Relaxed structures: In0.4375Ga0.5625Sb/In0.3125Al0.6875Sb on In0.375Al0.625Sb(001)

Each layer is strained to the substrate's lattice, and an alloy is one quasirandom cell.

Bulk In0.3125Al0.6875Sb, strained in its (001) plane (11 Al, 5 In and 16 Sb atoms), relaxed in r2SCAN+rVV10:
32
Lattice="8.9095 0 0 0 8.9095 0 0 0 12.4967" pbc="T T T"
In 0.007 4.486 0.787
Al 4.451 4.486 0.78
In 0.008 8.876 0.781
In 4.448 8.881 0.775
Sb 2.312 4.456 2.418
Sb 6.598 4.551 2.362
Sb 6.682 8.817 2.439
Sb 2.23 0.002 2.494
Al 2.241 2.244 3.97
In 6.671 2.247 3.972
Al 2.241 6.668 3.966
Al 6.67 6.665 3.972
Sb 4.464 6.682 5.49
Sb 8.901 6.67 5.47
Sb 0.084 2.236 5.563
Sb 4.371 2.228 5.584
Al 4.457 4.481 7.029
Al 8.906 4.48 7.026
Al 4.457 8.883 7.031
Al 8.906 8.881 7.029
Sb 2.227 4.547 8.496
Sb 6.681 4.454 8.548
Sb 2.236 8.817 8.517
Sb 6.67 0 8.569
In 2.245 2.239 10.093
Al 6.664 2.24 10.09
Al 2.243 6.669 10.09
Al 6.666 6.669 10.084
Sb 0.008 6.679 11.543
Sb 8.824 2.227 11.642
Sb 4.445 6.598 11.619
Sb 4.539 2.312 11.717

A superlattice of the two layers (15 Al, 14 Ga, 19 In and 48 Sb atoms), relaxed in r2SCAN:
96
Lattice="8.9095 0 0 0 8.9095 0 0 0 37.5837" pbc="T T T"
Ga 4.455 4.486 0.827
In 8.903 8.872 0.82
In 8.903 4.49 0.851
Ga 4.456 8.878 0.867
Sb 2.332 4.549 2.39
Sb 6.572 4.455 2.423
Sb 2.304 8.808 2.415
Sb 6.602 0.002 2.451
Ga 6.622 2.247 3.936
Ga 6.635 6.666 3.927
In 2.266 2.238 3.972
Ga 2.277 6.662 3.96
Sb 8.901 6.601 5.364
Sb 8.79 2.318 5.466
Sb 4.466 6.682 5.489
Sb 4.558 2.225 5.592
Ga 4.486 4.486 7.012
Ga 8.864 4.494 6.994
Ga 4.495 8.876 7.014
In 8.867 8.881 7.012
Sb 2.23 4.458 8.433
Sb 2.331 0.003 8.516
Sb 6.664 4.553 8.549
Sb 6.574 8.81 8.634
In 6.626 2.247 10.174
In 2.294 2.253 10.171
In 2.28 6.662 10.168
Ga 6.617 6.659 10.165
Sb 8.8 6.689 11.644
Sb 0.004 2.218 11.761
Sb 4.556 6.662 11.844
Sb 4.463 2.241 11.957
Ga 4.495 4.486 13.398
In 8.869 4.493 13.362
Ga 4.494 8.873 13.382
In 8.868 8.868 13.394
Sb 2.312 4.554 14.882
Sb 2.331 8.801 14.908
Sb 6.596 4.455 15.016
Sb 6.574 8.908 15.041
In 2.273 2.236 16.464
Ga 6.617 2.242 16.52
Ga 2.284 6.662 16.464
Ga 6.63 6.667 16.514
Sb 0.025 6.679 17.885
Sb 8.825 2.227 17.987
Sb 4.432 6.597 18.045
Sb 4.523 2.312 18.146
In 0.013 4.488 19.638
In 0.014 8.874 19.625
Al 4.445 4.486 19.684
In 4.441 8.877 19.683
Sb 6.611 4.556 21.23
Sb 2.3 4.456 21.299
Sb 6.699 8.814 21.305
Sb 2.212 0.003 21.374
Al 2.235 2.244 22.844
In 6.679 2.247 22.832
Al 2.235 6.669 22.838
Al 6.678 6.667 22.838
Sb 4.466 6.683 24.347
Sb 8.901 6.67 24.338
Sb 0.083 2.236 24.43
Sb 4.376 2.228 24.44
Al 4.46 4.482 25.883
Al 8.908 4.48 25.884
Al 4.46 8.883 25.886
Al 8.908 8.882 25.886
Sb 2.229 4.549 27.344
Sb 6.675 0.001 27.42
Sb 6.685 4.455 27.399
Sb 2.237 8.818 27.366
In 2.242 2.24 28.937
Al 6.672 2.241 28.934
Al 2.241 6.67 28.933
Al 6.674 6.67 28.929
Sb 4.449 6.599 30.444
Sb 0.012 6.679 30.396
Sb 8.826 2.229 30.496
Sb 4.543 2.313 30.543
In 0.01 4.487 32.143
Al 4.456 4.487 32.091
In 0.012 8.876 32.134
In 4.453 8.881 32.085
Sb 2.344 4.457 33.746
Sb 6.576 4.551 33.692
Sb 2.259 0.003 33.823
Sb 6.663 8.818 33.769
Al 2.292 2.245 35.295
In 6.632 2.248 35.302
Al 2.286 6.669 35.288
Al 6.631 6.666 35.296
Sb 8.906 6.662 36.68
Sb 0.095 2.244 36.786
Sb 4.466 6.69 36.884
Sb 4.374 2.221 36.982
